Relaxed structures from a DFT study of the etch step (*O)3Hf(OH) + HF(g) → (*O)3HfF + H2O(g) (HF replacing OH; Hf in place of the reacting Si atom) on α-cristobalite SiO2(101) with 4.9 single silanols per nm²

They can include metastable forms, forms that only their symmetry keeps from distorting, and reference structures, such as a clean host or a free molecule. Many lattices were held, and may come from another functional. Learned potentials proposed many of the starting structures, and made any amorphous part.

A slab (1 F, 15 H, 1 Hf, 63 O and 31 Si atoms), relaxed in r2SCAN+rVV10 with the first 40 atoms held:
111
Lattice="12.8567 0 0 -2.0524 12.6918 0 0 0 25" pbc="T T F"
H 7.08 2.814 6
H 3.353 5.987 6
H -0.375 9.16 6
H 8.755 12.333 6
H 1.73 0.184 6.474
H 10.859 3.357 6.474
H 7.132 6.53 6.474
H 3.405 9.703 6.474
O 5.86 1.102 7.332
O 2.133 4.275 7.332
O 11.262 7.448 7.332
O 7.535 10.621 7.332
Si 6.589 2.542 7.355
Si 2.862 5.715 7.355
Si -0.866 8.888 7.355
Si 8.264 12.061 7.355
Si 2.254 0.294 7.843
O 9.266 0.518 7.774
Si 11.383 3.467 7.843
O 5.539 3.691 7.774
Si 7.656 6.64 7.843
O 1.812 6.864 7.774
Si 3.929 9.813 7.843
O 10.942 10.037 7.774
O 0 2.816 7.898
O 9.129 5.989 7.898
O 5.402 9.162 7.898
O 1.675 12.335 7.898
Si 5.232 0.017 8.345
O 2.383 1.84 8.29
Si 1.505 3.19 8.345
O 11.512 5.013 8.29
Si 10.634 6.363 8.345
O 7.785 8.186 8.29
Si 6.907 9.536 8.345
O 4.058 11.358 8.29
O 7.806 2.577 8.414
O 4.078 5.75 8.414
O 0.351 8.923 8.414
O 9.48 12.096 8.414
Si 1.65 8.065 8.85
Si 10.777 11.238 8.85
Si 9.108 1.719 8.856
O 10.409 2.676 8.864
Si 5.379 4.892 8.854
O 6.68 5.848 8.864
O 2.954 9.021 8.869
O -0.773 12.19 8.867
O 5.233 0.62 9.846
O 1.548 3.876 9.804
O 10.673 7.024 9.815
O 6.899 10.154 9.838
O 5.201 4.3 10.348
O 1.44 7.486 10.342
O 10.55 10.662 10.341
O 8.944 1.153 10.364
Si 4.431 0.446 11.236
O 0.179 2.182 11.22
Si 0.889 3.634 11.25
O 9.121 5.445 11.213
O 5.603 8.332 11.234
O 1.612 11.705 11.234
Si 9.981 6.815 11.251
Si 6.242 9.821 11.275
O 3.385 1.668 11.425
O -0.169 4.809 11.574
O 9.012 8.06 11.577
O 5.122 10.903 11.69
Si 9.514 1.454 11.86
Si 5.689 4.437 11.888
Si 1.933 7.686 11.871
Si 11.05 10.867 11.865
O 10.97 0.797 12.07
O 9.662 3.043 12.117
O 7.183 3.857 12.102
O 3.404 7.066 12.074
O -0.373 10.15 12.071
O -1.584 12.429 12.215
Si 12.517 1.132 12.347
Si 8.711 4.333 12.324
O 2.035 9.257 12.255
Si 1.153 10.606 12.33
O 2.044 3.708 12.389
O 5.747 5.975 12.358
O 11.132 6.782 12.39
Si 4.956 7.38 12.387
O 7.398 9.959 12.411
O 5.449 0.53 12.488
Si 3.298 2.72 12.666
Si -0.399 5.921 12.732
O 4.656 3.582 12.798
O 0.878 6.912 12.829
Si 8.744 9.132 12.761
O 8.508 0.779 12.92
O 9.981 10.172 12.859
Hf 4.967 12.252 13.069
O -0.111 1.788 13.819
O 8.924 4.968 13.81
O 5.072 8.097 13.834
O 1.387 11.334 13.776
O 2.912 1.928 14.041
H 0.809 1.766 14.131
O -0.75 5.195 14.148
H 3.337 1.073 14.187
H 9.829 4.918 14.151
H 5.952 8.207 14.216
O 8.434 8.381 14.168
H -0.32 4.354 14.34
H 8.807 7.504 14.312
H 1.461 10.769 14.551
F 4.754 11.583 14.841
